Relaxed structures from a DFT study of gaseous n-C6H14; name: hexane

They can include metastable forms and fragments. An ion may have rearranged or come apart. Learned potentials proposed many of the starting structures.

The neutral form of the molecule with SMILES CCCCCC (6 C and 14 H atoms, singlet), relaxed in ωB97X-D3(BJ):
20
pbc="F F F"
C 3.216 -0.065 -0.124
C 1.874 0.241 0.538
C 0.674 -0.151 -0.326
C -0.674 0.151 0.326
C -1.874 -0.24 -0.538
C -3.216 0.065 0.124
H 4.062 0.227 0.52
H 3.32 0.476 -1.079
H 3.316 -1.141 -0.341
H 1.809 -0.286 1.507
H 1.813 1.318 0.775
H 0.732 -1.229 -0.564
H 0.737 0.376 -1.297
H -0.737 -0.376 1.297
H -0.732 1.229 0.565
H -1.813 -1.318 -0.775
H -1.809 0.286 -1.507
H -3.32 -0.476 1.079
H -3.316 1.141 0.341
H -4.062 -0.227 -0.52

The cation of the molecule with SMILES CCCCCC (6 C and 14 H atoms, charge +1, doublet), relaxed in ωB97X-D3(BJ):
20
pbc="F F F"
C 3.074 -0.079 -0.162
C 1.783 0.267 0.593
C 0.625 -0.192 -0.409
C -0.626 0.19 0.411
C -1.783 -0.269 -0.593
C -3.074 0.082 0.161
H 3.89 0.231 0.52
H 3.178 0.48 -1.101
H 3.176 -1.156 -0.354
H 1.697 -0.286 1.538
H 1.699 1.344 0.791
H 0.698 -1.27 -0.596
H 0.702 0.366 -1.351
H -0.703 -0.367 1.353
H -0.698 1.269 0.597
H -1.701 -1.347 -0.788
H -1.695 0.282 -1.538
H -3.179 -0.475 1.102
H -3.174 1.16 0.349
H -3.888 -0.23 -0.522

The neutral form of the molecule with SMILES C[CH]CCCC (6 C and 13 H atoms, doublet), relaxed in ωB97X-D3(BJ):
19
pbc="F F F"
C 2.478 -0.908 1.505
C 1.307 -0.094 1.068
C 1.113 0.269 -0.369
C -0.287 0.797 -0.696
C -1.389 -0.248 -0.515
C -2.783 0.291 -0.828
H 3.427 -0.338 1.428
H 2.606 -1.803 0.87
H 2.384 -1.24 2.55
H 0.724 0.448 1.822
H 1.865 1.033 -0.663
H 1.339 -0.608 -1.006
H -0.504 1.672 -0.056
H -0.306 1.169 -1.736
H -1.359 -0.63 0.52
H -1.17 -1.116 -1.163
H -2.847 0.651 -1.868
H -3.557 -0.482 -0.694
H -3.039 1.138 -0.17

The cation of the molecule with SMILES C[CH]CCCC (6 C and 13 H atoms, charge +1, singlet), relaxed in ωB97X-D3(BJ):
19
pbc="F F F"
C 2.029 0.674 1.42
C 1.196 -0.141 0.509
C 0.979 0.149 -0.861
C -0.374 0.767 -0.232
C -1.629 0.092 -0.793
C -1.793 -1.367 -0.376
H 1.638 0.703 2.447
H 2.225 1.683 1.032
H 2.995 0.133 1.461
H 0.786 -1.086 0.894
H 1.601 0.924 -1.32
H 0.73 -0.686 -1.524
H -0.441 0.694 0.884
H -0.29 1.851 -0.394
H -1.611 0.186 -1.89
H -2.49 0.681 -0.438
H -1.855 -1.472 0.72
H -2.723 -1.778 -0.794
H -0.973 -2.007 -0.744

The anion of the molecule with SMILES C[CH]CCCC (6 C and 13 H atoms, charge -1, singlet), relaxed in ωB97X-D3(BJ):
19
pbc="F F F"
C 2.57 0.083 1.065
C 1.11 0.497 0.946
C 0.698 0.514 -0.513
C -0.744 0.974 -0.78
C -1.813 0.165 -0.037
C -1.817 -1.325 -0.384
H 3.255 0.85 0.645
H 2.847 -0.876 0.528
H 2.88 -0.057 2.119
H 0.496 -0.257 1.49
H 1.365 1.202 -1.075
H 0.841 -0.478 -1.045
H -0.83 2.028 -0.461
H -0.961 0.938 -1.869
H -2.813 0.591 -0.252
H -1.641 0.29 1.045
H -0.855 -1.788 -0.111
H -2.617 -1.864 0.154
H -1.971 -1.487 -1.466

The neutral form of the molecule with SMILES CC[CH]CCC (6 C and 13 H atoms, doublet), relaxed in ωB97X-D3(BJ):
19
pbc="F F F"
C -2.483 1.539 -0.009
C -1.159 1.292 0.714
C -0.144 0.577 -0.117
C 1.147 0.1 0.466
C 1.879 -0.931 -0.4
C 1.111 -2.244 -0.548
H -2.329 2.145 -0.916
H -2.945 0.588 -0.319
H -3.201 2.072 0.634
H -0.742 2.263 1.058
H -1.336 0.721 1.646
H -0.239 0.615 -1.21
H 1.819 0.968 0.64
H 0.963 -0.322 1.473
H 2.064 -0.494 -1.397
H 2.873 -1.131 0.035
H 0.946 -2.718 0.434
H 0.121 -2.076 -1.003
H 1.656 -2.962 -1.181

The cation of the molecule with SMILES CC[CH]CCC (6 C and 13 H atoms, charge +1, singlet), relaxed in ωB97X-D3(BJ):
19
pbc="F F F"
C -2.145 -0.048 -1.356
C -1.715 0.34 0.058
C -0.307 0.778 0.202
C 0.505 0.541 1.346
C 1.009 -0.631 0.373
C 2.489 -0.5 0.034
H -1.921 0.75 -2.08
H -1.643 -0.972 -1.686
H -3.227 -0.234 -1.383
H -2.259 1.253 0.386
H -1.955 -0.43 0.808
H 0.11 1.417 -0.591
H 1.32 1.244 1.548
H 0.01 0.152 2.242
H 0.695 -1.568 0.855
H 0.447 -0.681 -0.6
H 2.701 0.459 -0.461
H 3.093 -0.561 0.95
H 2.793 -1.311 -0.644

The anion of the molecule with SMILES CC[CH]CCC (6 C and 13 H atoms, charge -1, singlet), relaxed in ωB97X-D3(BJ):
19
pbc="F F F"
C 2.987 0.114 -0.419
C 1.7 -0.706 -0.285
C 0.438 0.137 -0.28
C -0.79 -0.736 -0.118
C -2.134 -0.003 -0.24
C -2.313 1.1 0.804
H 3.899 -0.516 -0.402
H 3.068 0.841 0.409
H 2.97 0.694 -1.357
H 1.666 -1.434 -1.124
H 1.82 -1.358 0.634
H 0.507 0.837 0.585
H -0.827 -1.312 0.859
H -0.777 -1.531 -0.894
H -2.972 -0.725 -0.15
H -2.19 0.447 -1.247
H -2.208 0.693 1.827
H -3.305 1.584 0.732
H -1.54 1.873 0.668
